Relaxed surfaces of HgZn2Hf8C6Bi (P21/m)

Miller indices refer to the conventional cell with roughly a = 5.7 Å, b = 3.3 Å, c = 29.7 Å, beta = 90.1°. A slab's termination, or an adsorbate's site, needn't be the most stable one. Unless it was free, the lattice is the bulk crystal's, which may come from another functional.

A (102) slab (4 Bi, 24 C, 32 Hf, 4 Hg and 8 Zn atoms), relaxed in r2SCAN with the first 27 atoms held:
72
Lattice="3.306 0 0 0 31.7675 0 0 0 26.562" pbc="T T F"
Hf 2.479 2.273 11.169
Zn 2.479 12.904 11.156
Zn 0.826 31.579 11.224
C 2.479 22.793 11.534
C 0.826 3.684 11.669
Hf 2.479 5.375 12.034
Hf 0.826 24.338 11.963
C 2.479 26.028 12.327
C 0.826 6.92 12.462
Zn 0.826 16.809 12.84
Hf 0.826 27.439 12.827
Zn 2.479 29.901 12.772
Hf 2.479 8.459 12.895
Hf 2.479 19.186 12.907
C 0.826 10.146 13.27
C 0.826 20.581 13.415
Hg 2.479 0.763 13.678
Hf 2.479 11.557 13.722
Bi 0.826 14.191 13.819
Hf 2.479 22.272 13.781
Hf 0.826 3.296 13.87
C 0.826 23.821 14.204
C 2.479 4.713 14.326
Hf 2.479 25.363 14.632
Hf 0.826 6.405 14.704
C 0.826 27.055 15.01
C 2.479 7.946 15.132
Zn 0.826 14.853 7.666
Hf 2.479 17.239 7.67
C 0.826 18.588 8.063
Bi 0.826 12.233 8.532
Hg 2.479 30.712 8.501
Hf 2.479 20.254 8.6
Hf 0.826 1.367 8.661
C 2.479 2.736 8.936
C 0.826 21.79 8.862
Hf 2.479 23.301 9.381
Hf 0.826 4.38 9.502
C 0.826 24.983 9.675
C 2.479 5.907 9.782
Hf 2.479 26.354 10.127
Bi 2.479 15.585 10.228
Hf 0.826 7.43 10.307
Hf 0.826 18.167 10.308
Hg 0.826 28.903 10.258
C 2.479 9.069 10.614
C 2.479 19.625 10.735
Hf 0.826 10.471 10.987
Hf 0.826 21.245 11.162
Hf 2.479 28.484 15.421
Hf 0.826 9.515 15.505
Hg 0.826 30.942 15.489
Hf 0.826 20.287 15.636
Bi 2.479 17.658 15.662
C 2.479 11.149 15.915
C 2.479 21.657 16.085
Hf 0.826 12.618 16.433
Hf 0.826 23.326 16.367
Zn 0.826 1.857 16.489
Hf 2.479 4.346 16.525
Zn 2.479 15.001 16.521
C 2.479 24.86 16.894
C 0.826 5.736 16.977
Hf 0.826 26.397 17.155
Hf 2.479 7.416 17.273
Zn 2.479 0.11 17.747
C 2.479 28.081 17.673
C 0.826 8.934 17.789
Hf 0.826 29.447 18.039
Hf 2.479 10.458 18.066
C 0.826 12.09 18.718
Hf 2.479 13.417 18.899

A (21-1) slab (10 Bi, 60 C, 80 Hf, 10 Hg and 20 Zn atoms), relaxed in r2SCAN with the first 75 atoms held:
180
Lattice="8.7439 0 0 -2.4779 29.7284 0 0 0 27.0142" pbc="T T F"
Hf 6.581 11.175 11.332
Bi 4.714 16.177 11.332
Hf -0.279 6.015 11.363
Hf 0.924 23.791 11.446
Hf 2.785 18.616 11.451
C 6.59 7.326 11.627
Zn 4.731 13.392 11.558
C 0.928 19.795 11.744
C -0.954 25.256 11.693
Hg 8.544 1.141 11.815
Hf 6.582 3.449 11.904
Hf 4.714 8.631 11.89
Hf -0.948 21.257 11.996
Hf 5.928 26.439 11.982
C 2.838 10.092 12.142
Hg 3.966 28.747 12.071
C 4.721 4.631 12.193
Zn -0.965 16.496 12.328
C 5.92 22.561 12.259
Hf 2.842 6.097 12.441
Hf 0.981 11.272 12.435
Hf 4.045 23.872 12.523
Bi -0.947 13.71 12.554
Hf 5.929 18.713 12.554
Zn 2.773 1.201 12.722
C 0.968 7.405 12.706
C 4.041 19.855 12.815
C 2.176 25.342 12.781
Hf 0.977 3.545 13.002
Hf 7.84 8.722 12.972
Hf 0.289 26.502 13.042
Hf 2.171 21.325 13.072
C 5.969 10.192 13.229
C 7.835 4.705 13.263
C 0.298 22.642 13.337
Zn -1.507 28.846 13.321
Hf 5.965 6.174 13.521
Hf 4.081 11.334 13.49
Bi 2.214 16.336 13.49
Hf 0.286 18.775 13.608
Hf -1.576 23.95 13.603
Zn 2.231 13.551 13.716
C 4.09 7.486 13.784
C -1.572 19.954 13.902
C 5.29 25.415 13.851
Hg 6.044 1.3 13.972
Hf 2.214 8.79 14.047
Hf 4.082 3.608 14.061
Hf 3.428 26.598 14.14
Hf 5.296 21.416 14.154
Hg 1.466 28.906 14.229
C 0.338 10.252 14.299
C 2.221 4.791 14.35
C 3.42 22.721 14.417
Zn 5.279 16.655 14.485
Hf 0.342 6.256 14.598
Hf 7.225 11.431 14.592
Bi 5.297 13.87 14.711
Hf 3.429 18.872 14.711
Hf 1.546 24.032 14.68
Zn 0.273 1.361 14.879
C 7.212 7.564 14.863
C -0.324 25.502 14.938
C 1.541 20.014 14.972
Hf 5.34 8.881 15.129
Hf 7.221 3.705 15.159
Hf -0.329 21.484 15.229
Hf -2.211 26.661 15.199
C 5.335 4.864 15.42
C 3.469 10.351 15.386
C 6.542 22.801 15.495
Zn 4.737 29.005 15.479
Hf 1.581 11.493 15.647
Bi -0.286 16.496 15.647
Hf 3.465 6.334 15.678
Hg 4.712 0.95 7.404
Hf 2.7 3.208 7.724
C 0.973 4.377 8
Hf 7.854 5.847 8.296
Hf 1.886 18.441 8.378
C 6.027 7.187 8.492
C 0.346 19.76 8.583
Hf 4.221 8.499 8.809
Bi 7.317 16.158 8.835
Hf 5.788 3.136 8.857
Hf -1.536 21.1 8.932
C 3.98 4.305 8.969
C 2.334 9.953 9.011
C 5.365 22.447 9.126
Hf 0.562 11.033 9.189
Hf 2.124 5.773 9.333
Hf 5.202 18.384 9.405
Zn 2.091 28.832 9.403
Hg 2.332 0.927 9.512
C 0.305 7.127 9.451
Zn 7.431 13.362 9.548
C 3.337 19.509 9.514
Hf 3.55 23.743 9.453
Zn 7.035 0.698 9.619
Hf 0.272 3.253 9.72
C 1.661 25.146 9.656
C 7.168 4.503 9.919
Hf 7.183 8.441 9.851
Hf -0.018 26.39 9.939
Hg -2.176 28.458 9.852
C 5.353 9.869 10.015
Hf 1.479 21.043 9.97
C -0.363 22.371 10.117
Hf 5.312 5.92 10.229
Bi 1.831 13.526 10.15
Hf 3.532 11.11 10.313
Zn 1.205 16.243 10.334
Hf -0.352 18.529 10.342
C 3.46 7.266 10.446
C 6.502 19.714 10.545
Hf 6.518 23.696 10.489
C 4.675 25.114 10.677
Hf 1.6 8.567 10.77
Hf 4.653 21.162 10.837
Hf 3.435 3.377 10.917
Hf 2.838 26.358 10.916
C -0.256 10.06 10.974
C 1.546 4.572 11.1
C 2.802 22.499 11.095
Zn 4.981 1.108 11.171
Zn 0.581 28.741 11.419
Hf 4.678 24.136 15.69
Zn -0.17 13.752 15.866
Hf 6.53 18.938 15.874
C 1.595 7.622 16.037
C 2.811 25.538 15.999
Hg 3.435 1.453 16.206
Hf 1.538 3.756 16.166
C 4.653 20.099 16.179
Hf 0.938 26.777 16.223
Hf -0.27 8.955 16.272
Hf 2.794 21.577 16.358
Hg -1.037 29.158 16.361
C -0.282 5.012 16.464
Hf 6.62 6.441 16.633
C 6.62 10.379 16.554
Zn 3.034 16.773 16.603
C 0.922 22.865 16.667
Zn 6.257 1.511 16.805
Hf 4.788 11.627 16.838
Hf 0.908 18.992 16.86
Hf -0.92 24.208 16.893
C 4.747 7.761 17.023
Bi 2.82 13.975 17.013
C -0.949 20.255 17.099
Hf 4.526 3.886 17.232
Hf 2.919 9.105 17.153
C 5.977 25.656 17.19
Zn 2.4 29.109 17.188
Hf 5.943 21.703 17.279
Hf 4.075 26.846 17.326
C 2.727 4.928 17.461
C 1.04 10.565 17.571
C 4.086 23.02 17.641
Hf 0.849 6.38 17.674
Hf -0.806 11.709 17.747
Zn 6.204 13.989 17.847
Hf 2.259 24.351 17.777
Bi 5.614 16.738 17.927
Hf 3.758 19.064 17.902
C 7.77 7.689 18.001
C 2.018 20.242 18.141
Hf 5.923 9.031 18.195
C 0.391 25.849 18.198
Hf 0.174 21.632 18.311
Hf -1.423 26.975 18.274
Zn 1.162 16.442 18.359
Hg 5.337 29.281 18.393
C 4.054 10.473 18.516
C -1.652 22.951 18.627
Hf 5.271 24.308 18.802
Hf 2.314 11.622 18.856
C 3.389 25.722 19.115
Hf 1.788 26.99 19.286
Bi 0.306 13.959 19.361
